Relaxed structures: V(110) on YF3(010) (β-YF3 structure)

The metal film is strained to fit the substrate, and the learned potential PET-MAD placed it. DFT then relaxed the substrate's upper half and the film's two nearest planes, with the rest of the film rigid.

The substrate's slab alone (48 F and 16 Y atoms), relaxed in r2SCAN+rVV10:
64
Lattice="4.3468 6.3644 0 -4.3468 6.3644 0 0 0 32.4033" pbc="T T F"
F -0.607 1.011 5.5
F -1.57 4.194 5.5
F 2.777 4.194 5.5
F -0.607 7.376 5.5
F 0.452 3.318 6.714
F -2.629 6.5 6.714
F 1.718 6.5 6.714
F 0.452 9.683 6.714
Y -0.35 5.563 6.757
Y -1.827 8.745 6.757
Y 2.52 8.745 6.757
Y -0.35 11.927 6.757
F -0.559 1.054 8.074
F -1.617 4.236 8.074
F 2.729 4.236 8.074
F -0.559 7.418 8.074
F 0.527 5.321 8.892
F -2.703 8.503 8.891
F 1.644 8.503 8.891
F 0.527 11.685 8.892
Y 0.281 0.831 10.19
F -0.378 3.042 10.198
Y -2.457 4.013 10.191
Y 1.89 4.013 10.191
F -1.797 6.225 10.198
F 2.55 6.225 10.198
Y 0.281 7.196 10.19
F -0.378 9.407 10.198
F 0.514 5.308 11.468
F -2.687 8.49 11.468
F 1.66 8.49 11.468
F 0.514 11.672 11.468
F -0.514 1.056 12.332
F -1.66 4.239 12.332
F 2.687 4.239 12.332
F -0.514 7.421 12.332
F 0.376 3.32 13.6
Y -0.283 5.531 13.607
F -2.551 6.502 13.6
F 1.796 6.502 13.6
Y -1.892 8.713 13.607
Y 2.455 8.713 13.607
F 0.376 9.684 13.6
Y -0.283 11.895 13.607
F -0.529 1.04 14.906
F -1.647 4.222 14.906
F 2.7 4.222 14.906
F -0.53 7.404 14.906
F 0.556 5.306 15.72
F -2.733 8.488 15.72
F 1.614 8.488 15.72
F 0.556 11.67 15.72
Y 0.347 0.795 17.037
Y -2.524 3.978 17.036
Y 1.823 3.978 17.036
Y 0.347 7.16 17.037
F -0.456 3.04 17.08
F -1.721 6.222 17.08
F 2.625 6.222 17.08
F -0.456 9.405 17.08
F 0.604 5.347 18.293
F -2.781 8.529 18.293
F 1.566 8.529 18.293
F 0.603 11.711 18.293

The strained film alone (36 V atoms), relaxed in r2SCAN+rVV10:
36
Lattice="4.3468 6.3644 0 -4.3468 6.3644 0 0 0 32.4033" pbc="T T F"
V -0.374 1.779 20.678
V 1.075 3.9 20.678
V -1.34 4.607 20.678
V 2.523 6.022 20.679
V 0.109 6.729 20.678
V -2.306 7.436 20.678
V 1.557 8.85 20.678
V -0.857 9.557 20.678
V 0.592 11.679 20.679
V 0.107 0.365 22.701
V 1.556 2.486 22.701
V -0.859 3.193 22.701
V 3.005 4.608 22.701
V 0.59 5.315 22.701
V -1.825 6.022 22.701
V 2.039 7.436 22.701
V -0.376 8.143 22.701
V 1.073 10.265 22.701
V -0.377 1.78 24.801
V 1.072 3.902 24.801
V -1.343 4.609 24.801
V 2.521 6.023 24.801
V 0.106 6.73 24.801
V -2.309 7.437 24.801
V 1.555 8.852 24.801
V -0.86 9.559 24.801
V 0.589 11.68 24.801
V 0.106 0.366 26.905
V 1.555 2.487 26.905
V -0.86 3.195 26.905
V 3.004 4.609 26.905
V 0.589 5.316 26.905
V -1.826 6.023 26.905
V 2.038 7.437 26.905
V -0.377 8.145 26.905
V 1.072 10.266 26.905
